Relaxed point defects in NbTa2B6 (P-3m1)

Each is one defect in a periodic cell, named by the atoms that it adds and removes. Nearby atoms may have rearranged, and its site needn't be the most stable one. Unless it was free, the lattice is the bulk crystal's, which may come from another functional.

One interstitial H atom (B48HNb8Ta16), relaxed in r2SCAN with the lattice free:
73
Lattice="3.0506 5.2838 0 0 -10.5676 0 0 21.1352 -21.8906" pbc="T T T"
B 0.005 12.324 -21.861
B 0.003 14.088 -21.882
B 1.527 14.967 -21.851
B 1.527 16.727 -21.882
B 0 19.372 -21.882
B 1.527 20.255 -21.861
B 3.049 22.891 -21.861
B 1.527 22.013 -21.831
Nb 0.001 10.564 -20.187
Nb 1.527 13.207 -20.187
Nb 0.003 15.847 -20.187
Nb 1.527 18.49 -20.193
B 0.002 8.802 -18.492
B 1.527 11.445 -18.49
B 0.001 14.086 -18.492
B 1.527 16.73 -18.492
B 0.001 10.564 -17.918
B 1.527 13.206 -17.918
B 0.002 15.848 -17.918
B 1.527 18.49 -17.92
Ta 0.001 8.803 -16.239
Ta 1.527 11.445 -16.238
Ta 0.002 14.087 -16.239
Ta 1.527 16.729 -16.239
B 0.002 7.042 -14.587
B 1.527 9.684 -14.587
B 0.002 12.326 -14.587
B 1.527 14.967 -14.587
B 0.001 5.28 -14.548
B 1.527 7.922 -14.549
B 0.002 10.564 -14.548
B 1.527 13.206 -14.548
Ta 0.002 3.519 -12.898
Ta 1.527 6.161 -12.898
Ta 0.002 8.803 -12.898
Ta 1.527 11.445 -12.897
B 0.002 1.758 -11.223
B 1.527 4.4 -11.223
B 0.001 7.042 -11.223
B 1.527 9.684 -11.223
B 0.002 3.519 -10.64
B 1.527 6.161 -10.64
B 0.002 8.803 -10.64
B 1.527 11.445 -10.64
Ta 0.001 1.758 -8.965
Ta 1.527 4.4 -8.964
Ta 0.002 7.042 -8.965
Ta 1.527 9.683 -8.965
B 0.002 -1.765 -7.279
B 0.002 -0.003 -7.316
B 1.527 0.877 -7.277
B 1.527 2.638 -7.316
B 0.001 3.519 -7.279
B 0.001 5.281 -7.316
B 1.527 6.161 -7.279
B 1.527 7.922 -7.319
Ta 0.004 -3.524 -5.627
Ta 1.527 -0.887 -5.627
Ta 1.527 4.4 -5.623
Ta 3.049 7.043 -5.627
B 0.015 -5.295 -3.955
B 1.527 2.654 -3.955
B 3.038 5.273 -3.955
B 1.527 -2.645 -3.947
B 0.021 -3.515 -3.384
B 1.527 -0.906 -3.384
B 1.527 4.4 -3.369
B 3.033 7.053 -3.384
H 1.527 0.877 -2.448
Nb 0.003 -5.288 -1.67
Nb 1.527 -2.645 -1.668
Nb 0.001 -0.004 -1.67
Nb 1.527 2.64 -1.67
